Relaxed point defects in PbI2 (R-3m)

Each is one defect in a periodic cell, named by the atoms that it adds and removes. Nearby atoms may have rearranged, and its site needn't be the most stable one. Unless it was free, the lattice is the bulk crystal's, which may come from another functional.

One interstitial H atom (HI32Pb16, charge +1), relaxed in r2SCAN+rVV10:
49
Lattice="9.1211 -5.2661 -7.0941 0 10.5321 -7.0941 9.1211 5.2661 7.0941" pbc="T T T"
I 9.099 2.661 -12.391
I 11.376 6.581 -12.318
H 7.916 3.565 -9.175
I 8.888 5.04 -9.192
I 6.959 1.627 -9.027
I 11.362 1.359 -8.901
Pb 4.52 2.704 -7.052
Pb 11.479 6.622 -7.065
Pb 6.73 6.637 -7.012
Pb 9.244 2.544 -6.745
I 6.818 -3.824 -5.309
I 13.609 7.894 -5.264
I 4.601 0.031 -5.246
I 13.696 0.01 -5.213
I 2.275 4.007 -5.204
I 6.824 3.991 -5.158
I 15.986 4.008 -5.218
I 4.524 7.912 -5.191
I 9.132 7.888 -5.236
I 6.841 11.857 -5.23
I 11.403 11.86 -5.238
I 9.114 -0.075 -5.133
I 11.497 4.019 -5.128
I 6.824 -1.334 -1.876
I 11.388 -1.341 -1.911
I 4.563 2.631 -1.896
I 9.137 2.632 -1.89
I 13.693 2.655 -1.925
I 6.856 6.598 -1.887
I 11.425 6.62 -1.878
I 4.536 10.512 -1.914
I 9.119 10.534 -1.932
I 13.678 10.565 -1.909
Pb 13.657 0.042 -0.082
Pb 15.963 3.974 -0.072
Pb 6.852 11.845 -0.09
Pb 11.375 11.871 -0.061
Pb 4.555 0.021 -0.01
Pb 9.114 0.011 -0.002
Pb 2.327 3.934 -0.02
Pb 6.858 3.957 -0.004
Pb 11.401 3.977 -0.002
Pb 4.621 7.896 0.002
Pb 9.128 7.915 -0.001
I 9.131 5.287 1.87
I 6.831 3.961 5.159
I 11.407 3.974 5.169
I 9.146 7.942 5.168
Pb 9.128 5.296 6.998

One interstitial H atom (HI32Pb16, charge -1), loosely relaxed in r2SCAN+rVV10:
49
Lattice="9.1211 -5.2661 -7.0941 0 10.5321 -7.0941 9.1211 5.2661 7.0941" pbc="T T T"
I 9.1 2.617 -12.303
I 6.81 6.584 -12.306
I 11.144 6.442 -12.178
I 9.097 5.243 -8.936
Pb 6.929 -1.331 -7.093
Pb 4.559 2.635 -7.082
Pb 9.175 2.56 -7.092
Pb 11.389 6.574 -7.106
Pb 2.317 6.673 -7.094
Pb 6.805 6.672 -7.094
I 4.56 -0.043 -5.287
I 2.234 3.984 -5.286
I 6.886 3.982 -5.288
I 9.207 -0.052 -5.233
I 11.394 3.977 -5.214
I 15.971 3.976 -5.215
I 9.142 7.883 -5.209
I 13.682 7.899 -5.223
I 4.561 8.011 -5.237
I 11.432 11.847 -5.214
I 13.682 0.298 -5.09
I 7.1 11.706 -5.087
I 4.561 2.641 -2.274
I 11.457 -1.354 -1.922
I 11.392 6.567 -1.881
I 15.971 6.569 -1.88
I 13.682 10.541 -1.884
I 4.56 10.599 -1.925
I 2.335 -1.216 -1.826
I 6.786 -1.218 -1.824
I 0.117 2.628 -1.823
I 9.004 2.626 -1.825
I 13.683 2.648 -1.84
I 2.336 6.474 -1.824
I 6.786 6.472 -1.823
I 9.149 10.512 -1.84
Pb 9.163 -0.025 -0.06
Pb 4.562 7.944 -0.068
Pb 13.682 0.008 -0.012
Pb 11.311 3.934 0
Pb 9.069 7.827 0
Pb 6.854 11.84 -0.013
Pb 4.56 0.445 0.141
Pb 2.649 3.737 0.141
Pb 6.466 3.733 0.144
H 4.563 2.628 0.7
I 9.048 5.225 1.861
I 6.783 3.91 5.17
Pb 9.079 5.242 7.035

One interstitial H atom (HI32Pb16, atomic moments summing to 0.6 μB), relaxed in r2SCAN+rVV10:
49
Lattice="9.1211 -5.2661 -7.0941 0 10.5321 -7.0941 9.1211 5.2661 7.0941" pbc="T T T"
I 9.111 2.63 -12.307
I 6.829 6.585 -12.308
I 11.3 6.527 -12.243
I 9.1 5.249 -8.968
Pb 6.86 -1.316 -7.092
Pb 9.126 2.619 -7.09
Pb 2.289 6.595 -7.091
Pb 6.831 6.594 -7.091
Pb 11.395 6.576 -7.104
I 4.558 0.006 -5.234
I 9.146 -0.009 -5.202
I 2.283 3.958 -5.223
I 6.837 3.956 -5.221
I 11.403 3.963 -5.217
I 15.964 3.964 -5.22
I 4.56 7.94 -5.214
I 9.132 7.893 -5.213
I 13.68 7.901 -5.236
I 6.945 11.794 -5.151
I 11.414 11.852 -5.219
I 13.683 0.129 -5.15
I 4.561 2.632 -2
I 11.417 -1.329 -1.895
I 9.072 2.645 -1.85
I 13.684 2.649 -1.872
I 11.397 6.574 -1.89
I 15.969 6.572 -1.888
I 4.56 10.538 -1.899
I 9.142 10.518 -1.874
I 13.681 10.531 -1.889
I 6.8 -1.294 -1.847
I 2.284 6.53 -1.847
I 6.834 6.528 -1.848
Pb 9.145 -0.016 -0.02
Pb 13.683 0.006 -0.008
Pb 11.383 3.95 -0.003
Pb 4.561 7.925 -0.024
Pb 9.117 7.885 0
Pb 13.682 7.9 -0.01
Pb 6.846 11.844 -0.01
Pb 4.561 0.076 0.065
Pb 2.343 3.914 0.075
Pb 6.779 3.914 0.074
H 4.563 2.643 0.667
I 9.101 5.257 1.887
I 6.827 3.937 5.198
I 11.44 3.974 5.247
I 9.17 7.911 5.246
Pb 9.097 5.252 7.075
